Relaxed structures: Pm-3n Mo3Ga(100) on Fm-3m Cu(110)

3 cells of Mo3Ga(100) on 8 of Cu(110), with [011] along [001]; the film is strained by +2.3% and −3.6% in the plane and +0.5% along its normal. The learned potential PET-MAD placed the film on the substrate, for up to three pairs of terminations. DFT then relaxed up to 6 Å on each side of the interface, with the rest of the substrate held and the rest of the film rigid, and the same atoms of each slab alone.

The interface (80 Cu, 15 Ga and 45 Mo atoms), relaxed in r2SCAN+rVV10:
140
Lattice="0 7.1388 0 -10.0957 -3.5694 0 0 0 38.4" pbc="T T F"
Cu -8.83 -1.787 7.436
Cu -6.306 -1.787 7.436
Cu -8.83 1.783 7.436
Cu -6.306 1.783 7.436
Cu -3.782 1.783 7.436
Cu -1.258 1.783 7.436
Cu -3.782 5.352 7.436
Cu -1.258 5.352 7.436
Cu -10.092 -0.002 8.571
Cu -7.568 -0.002 8.571
Cu -5.044 -0.002 8.571
Cu -2.52 -0.002 8.571
Cu -10.092 3.568 8.571
Cu -7.568 3.568 8.571
Cu -5.044 3.568 8.571
Cu -2.52 3.568 8.571
Cu -8.829 -1.784 9.869
Cu -6.305 -1.785 9.869
Cu -8.829 1.785 9.869
Cu -6.305 1.785 9.869
Cu -3.781 1.785 9.869
Cu -1.257 1.785 9.869
Cu -3.781 5.354 9.869
Cu -1.257 5.354 9.869
Cu -10.094 -3.569 11.104
Cu -10.094 0 11.104
Cu -7.57 0 11.104
Cu -5.046 0 11.104
Cu -2.523 0 11.104
Cu -7.57 3.569 11.104
Cu -5.046 3.569 11.104
Cu -2.523 3.569 11.104
Cu -8.834 -1.785 12.342
Cu -6.31 -1.785 12.342
Cu -8.834 1.785 12.342
Cu -6.31 1.785 12.342
Cu -3.786 1.785 12.342
Cu -1.262 1.785 12.342
Cu -3.786 5.354 12.342
Cu -1.262 5.354 12.342
Cu -7.578 0.002 13.599
Cu -5.057 0.006 13.594
Cu -2.529 -0.007 13.616
Cu -0.004 0.008 13.624
Cu -7.574 3.57 13.593
Cu -5.047 3.569 13.618
Cu -2.526 3.578 13.603
Cu -0.002 3.562 13.596
Cu -6.313 -1.789 14.84
Cu -8.849 1.798 14.844
Cu -6.321 1.807 14.846
Cu -3.786 1.791 14.841
Cu -1.282 1.767 14.849
Cu -1.249 5.369 14.846
Cu -8.833 -1.807 14.856
Cu -3.808 5.361 14.854
Cu -10.093 -0.062 16.066
Cu -7.576 0.002 16.075
Cu -5.063 0.044 16.08
Cu -7.585 3.576 16.11
Cu -2.551 3.627 16.094
Cu -10.089 -3.525 16.234
Cu -2.527 -0.053 16.164
Cu -5.081 3.566 16.185
Cu -6.316 -1.742 17.34
Cu -8.849 1.734 17.321
Cu -6.363 1.736 17.341
Cu -3.748 1.837 17.3
Cu -1.392 1.785 17.319
Cu -1.147 5.266 17.289
Cu -3.907 5.417 17.337
Cu -8.781 -1.697 17.387
Cu -7.55 0.072 18.641
Cu -4.813 0.145 18.602
Cu -0.218 3.406 18.604
Cu -7.634 3.561 18.571
Cu -2.731 3.936 18.629
Cu -2.26 -0.564 18.788
Cu -0.036 0.692 18.92
Cu -5.132 2.985 18.89
Mo -2.688 1.731 19.818
Mo -9.325 1.877 19.843
Mo -6.034 -1.823 19.868
Mo -8.496 -2.634 21.038
Mo -3.557 -0.92 21.012
Ga -7.699 0.013 21.033
Ga -0.992 -0.015 21.028
Mo -6.872 2.667 21.038
Ga -4.269 3.613 21.027
Mo -1.72 4.516 20.974
Mo -5.137 0.977 21.053
Mo -0.158 2.61 21.072
Mo -9.373 1.794 22.247
Mo -2.639 1.796 22.237
Mo -6.006 -1.769 22.26
Mo -8.524 -0.886 23.5
Ga -4.322 0.019 23.494
Mo -6.864 0.913 23.498
Mo -0.131 0.907 23.498
Mo -5.158 2.687 23.492
Ga -7.694 3.582 23.497
Ga -0.968 3.587 23.49
Mo -3.494 4.484 23.496
Mo -1.796 6.245 23.491
Mo -6.008 -1.769 24.736
Mo -9.379 1.794 24.732
Mo -2.642 1.799 24.73
Mo -8.526 -2.66 25.967
Mo -3.492 -0.886 25.967
Ga -7.693 0.014 25.968
Ga -0.963 0.014 25.968
Mo -5.161 0.909 25.967
Mo -6.857 2.683 25.967
Mo -0.127 2.683 25.967
Ga -4.328 3.583 25.968
Mo -1.795 4.479 25.967
Mo -6.01 -1.771 27.212
Mo -9.375 1.798 27.212
Mo -2.645 1.798 27.212
Ga -4.327 0.013 28.341
Ga -7.692 3.582 28.341
Ga -0.962 3.582 28.341
Mo -8.527 -0.87 28.433
Mo -6.86 0.895 28.433
Mo -0.129 0.895 28.433
Mo -5.162 2.699 28.433
Mo -3.494 4.464 28.433
Mo -1.797 6.269 28.433
Mo -6.013 -1.77 29.778
Mo -9.378 1.8 29.778
Mo -2.647 1.8 29.778
Mo -8.5 -2.666 30.656
Mo -3.519 -0.879 30.654
Mo -5.135 0.903 30.656
Mo -6.884 2.69 30.654
Mo -0.153 2.69 30.654
Mo -1.77 4.473 30.656
Ga -7.695 0.015 30.997
Ga -0.965 0.015 30.997
Ga -4.33 3.584 30.997

The strained slab of Pm-3n Mo3Ga(100) alone (15 Ga and 45 Mo atoms), relaxed in r2SCAN+rVV10:
60
Lattice="0 7.1388 0 -10.0957 -3.5694 0 0 0 25.6" pbc="T T F"
Mo -6.102 -1.827 7.273
Mo -2.754 1.724 7.268
Mo -9.284 1.913 7.267
Ga -7.71 0.024 8.196
Ga -0.976 0.026 8.198
Ga -4.34 3.603 8.197
Mo -8.514 -2.617 8.406
Mo -3.529 -0.9 8.418
Mo -5.141 0.948 8.408
Mo -6.906 2.669 8.406
Mo -0.175 2.672 8.419
Mo -1.79 4.518 8.421
Mo -6.029 -1.76 9.588
Mo -9.39 1.807 9.581
Mo -2.664 1.808 9.581
Mo -8.535 -0.873 10.8
Ga -4.343 0.024 10.84
Mo -6.887 0.923 10.805
Mo -0.153 0.92 10.803
Mo -5.169 2.693 10.805
Ga -7.711 3.594 10.839
Ga -0.98 3.594 10.841
Mo -3.518 4.487 10.802
Mo -1.806 6.27 10.801
Mo -6.027 -1.761 12.084
Mo -9.393 1.811 12.081
Mo -2.662 1.809 12.081
Mo -8.543 -2.649 13.299
Mo -3.509 -0.874 13.299
Ga -7.71 0.025 13.3
Ga -0.98 0.025 13.3
Mo -5.178 0.921 13.299
Mo -6.874 2.695 13.299
Mo -0.144 2.695 13.299
Ga -4.345 3.595 13.3
Mo -1.812 4.49 13.299
Mo -6.027 -1.759 14.544
Mo -9.392 1.81 14.544
Mo -2.662 1.81 14.544
Ga -4.344 0.025 15.673
Ga -7.709 3.594 15.673
Ga -0.979 3.594 15.673
Mo -8.544 -0.858 15.765
Mo -6.877 0.906 15.765
Mo -0.146 0.906 15.765
Mo -5.179 2.711 15.765
Mo -3.511 4.476 15.765
Mo -1.814 6.281 15.765
Mo -6.03 -1.758 17.109
Mo -9.395 1.812 17.109
Mo -2.664 1.812 17.109
Mo -8.517 -2.654 17.988
Mo -3.536 -0.867 17.986
Mo -5.152 0.915 17.988
Mo -6.901 2.702 17.986
Mo -0.17 2.702 17.986
Mo -1.787 4.484 17.988
Ga -7.712 0.027 18.329
Ga -0.982 0.027 18.329
Ga -4.347 3.596 18.329

The interface (80 Cu, 15 Ga and 45 Mo atoms), relaxed in r2SCAN+rVV10:
140
Lattice="0 7.1388 0 -10.0957 -3.5694 0 0 0 38.4" pbc="T T F"
Cu -8.83 -1.787 7.256
Cu -6.306 -1.787 7.256
Cu -8.83 1.783 7.256
Cu -6.306 1.783 7.256
Cu -3.782 1.783 7.256
Cu -1.258 1.783 7.256
Cu -3.782 5.352 7.256
Cu -1.258 5.352 7.256
Cu -10.092 -0.002 8.391
Cu -7.568 -0.002 8.391
Cu -5.044 -0.002 8.391
Cu -2.52 -0.002 8.391
Cu -10.092 3.568 8.391
Cu -7.568 3.568 8.391
Cu -5.044 3.568 8.391
Cu -2.52 3.568 8.391
Cu -8.829 -1.784 9.689
Cu -6.305 -1.785 9.689
Cu -8.829 1.785 9.689
Cu -6.305 1.785 9.689
Cu -3.781 1.785 9.689
Cu -1.257 1.785 9.689
Cu -3.781 5.354 9.689
Cu -1.257 5.354 9.689
Cu -10.094 -3.569 10.924
Cu -10.094 0 10.924
Cu -7.57 0 10.924
Cu -5.046 0 10.924
Cu -2.523 0 10.924
Cu -7.57 3.569 10.924
Cu -5.046 3.569 10.924
Cu -2.523 3.569 10.924
Cu -8.834 -1.785 12.162
Cu -6.31 -1.785 12.162
Cu -8.834 1.785 12.162
Cu -6.31 1.785 12.162
Cu -3.786 1.785 12.162
Cu -1.262 1.785 12.162
Cu -3.786 5.354 12.162
Cu -1.262 5.354 12.162
Cu -7.57 0 13.405
Cu -2.528 -0.002 13.402
Cu -0.006 -0.002 13.422
Cu -7.567 3.567 13.43
Cu -5.049 3.57 13.4
Cu -2.53 3.575 13.447
Cu -0.003 3.572 13.407
Cu -5.047 -0.004 13.451
Cu -8.847 -1.8 14.663
Cu -6.309 -1.79 14.67
Cu -8.824 1.796 14.665
Cu -6.305 1.766 14.711
Cu -3.788 1.787 14.659
Cu -1.268 1.804 14.692
Cu -3.793 5.358 14.727
Cu -1.275 5.356 14.671
Cu -7.573 -0.036 15.865
Cu -2.54 0.018 15.857
Cu -5.044 3.56 15.852
Cu -0.002 3.609 15.876
Cu -0.019 7.127 15.929
Cu -5.049 -0.028 16.038
Cu -7.559 3.554 15.958
Cu -2.539 3.612 16.027
Cu -3.804 1.794 17.131
Cu -8.884 -1.841 17.151
Cu -6.268 -1.844 17.183
Cu -8.797 1.805 17.173
Cu -1.222 1.876 17.221
Cu -1.313 5.415 17.199
Cu -6.357 1.692 17.297
Cu -3.782 5.381 17.42
Cu -7.614 -0.194 18.243
Cu -2.497 0.173 18.222
Cu -5.064 3.463 18.216
Cu -0.01 3.713 18.282
Cu -10.045 3.536 18.444
Cu -7.628 3.589 18.508
Cu -5.124 -0.021 18.747
Cu -2.452 3.59 18.682
Ga -3.691 1.778 20.047
Ga -6.96 -1.742 20.151
Ga -0.339 5.331 20.19
Mo -9.481 -0.981 20.364
Mo -2.847 -0.92 20.362
Mo -7.9 0.974 20.35
Mo -1.208 0.978 20.387
Mo -6.153 2.632 20.394
Mo -4.478 4.49 20.372
Mo -8.704 3.585 21.28
Mo -5.322 0.02 21.407
Mo -2.011 3.548 21.371
Mo -7.854 -0.889 22.679
Mo -9.568 0.892 22.682
Mo -2.837 0.901 22.684
Mo -4.488 2.682 22.689
Mo -6.201 4.46 22.695
Mo -1.126 6.258 22.692
Ga -7.04 1.792 22.758
Ga -0.291 1.787 22.757
Ga -3.66 5.359 22.765
Mo -5.351 0.007 23.916
Mo -8.714 3.574 23.886
Mo -1.973 3.574 23.907
Ga -7.027 -1.78 25.171
Mo -9.56 -0.882 25.172
Mo -2.829 -0.882 25.172
Mo -7.862 0.891 25.171
Mo -1.132 0.891 25.171
Ga -3.662 1.789 25.171
Mo -6.194 2.687 25.172
Mo -4.497 4.46 25.171
Ga -0.297 5.358 25.171
Mo -5.347 0.007 26.381
Mo -8.712 3.576 26.381
Mo -1.981 3.576 26.381
Mo -7.856 -0.887 27.643
Mo -9.557 0.898 27.648
Mo -2.827 0.898 27.648
Ga -7.024 1.793 27.612
Ga -0.293 1.793 27.612
Mo -4.491 2.683 27.643
Mo -6.192 4.467 27.648
Ga -3.658 5.363 27.612
Mo -1.126 6.252 27.643
Mo -5.342 0.009 28.906
Mo -8.707 3.579 28.906
Mo -1.977 3.579 28.906
Mo -9.587 -0.871 30.044
Mo -2.856 -0.871 30.044
Mo -7.841 0.894 30.04
Mo -1.11 0.894 30.04
Mo -6.221 2.698 30.044
Mo -4.476 4.463 30.04
Ga -7.022 -1.771 30.188
Ga -3.657 1.798 30.188
Ga -0.292 5.368 30.188
Mo -5.263 -0.05 31.21
Mo -8.629 3.52 31.21
Mo -1.898 3.52 31.21

The strained slab of Pm-3n Mo3Ga(100) alone (15 Ga and 45 Mo atoms), relaxed in r2SCAN+rVV10:
60
Lattice="0 7.1388 0 -10.0957 -3.5694 0 0 0 25.6" pbc="T T F"
Ga -7.03 -1.781 7.244
Ga -3.664 1.788 7.244
Ga -0.299 5.358 7.244
Mo -9.588 -0.847 7.54
Mo -2.857 -0.847 7.54
Mo -7.837 0.852 7.54
Mo -1.107 0.852 7.54
Mo -6.223 2.723 7.54
Mo -4.472 4.422 7.54
Mo -5.346 0.003 8.441
Mo -8.711 3.572 8.441
Mo -1.981 3.572 8.441
Mo -7.854 -0.89 9.822
Mo -9.572 0.897 9.822
Mo -2.841 0.897 9.822
Mo -4.489 2.679 9.822
Mo -6.206 4.466 9.822
Mo -1.123 6.249 9.822
Ga -7.03 1.788 9.878
Ga -0.3 1.788 9.878
Ga -3.665 5.357 9.878
Mo -5.348 0.003 11.028
Mo -8.713 3.573 11.028
Mo -1.983 3.573 11.028
Ga -7.03 -1.782 12.297
Mo -9.562 -0.884 12.297
Mo -2.832 -0.884 12.297
Mo -7.865 0.889 12.296
Mo -1.134 0.889 12.296
Ga -3.665 1.788 12.297
Mo -6.197 2.686 12.297
Mo -4.5 4.459 12.296
Ga -0.299 5.357 12.297
Mo -5.349 0.005 13.507
Mo -8.714 3.574 13.507
Mo -1.984 3.574 13.507
Ga -7.026 1.792 14.738
Ga -0.295 1.792 14.738
Ga -3.661 5.361 14.738
Mo -7.859 -0.888 14.768
Mo -9.56 0.897 14.774
Mo -2.829 0.897 14.774
Mo -4.494 2.681 14.768
Mo -6.194 4.466 14.774
Mo -1.128 6.251 14.768
Mo -5.345 0.008 16.031
Mo -8.71 3.577 16.031
Mo -1.979 3.577 16.031
Mo -9.589 -0.872 17.17
Mo -2.858 -0.872 17.17
Mo -7.843 0.893 17.165
Mo -1.113 0.893 17.165
Mo -6.224 2.697 17.17
Mo -4.478 4.462 17.165
Ga -7.024 -1.772 17.313
Ga -3.659 1.797 17.313
Ga -0.294 5.366 17.313
Mo -5.266 -0.051 18.336
Mo -8.631 3.518 18.336
Mo -1.9 3.518 18.336
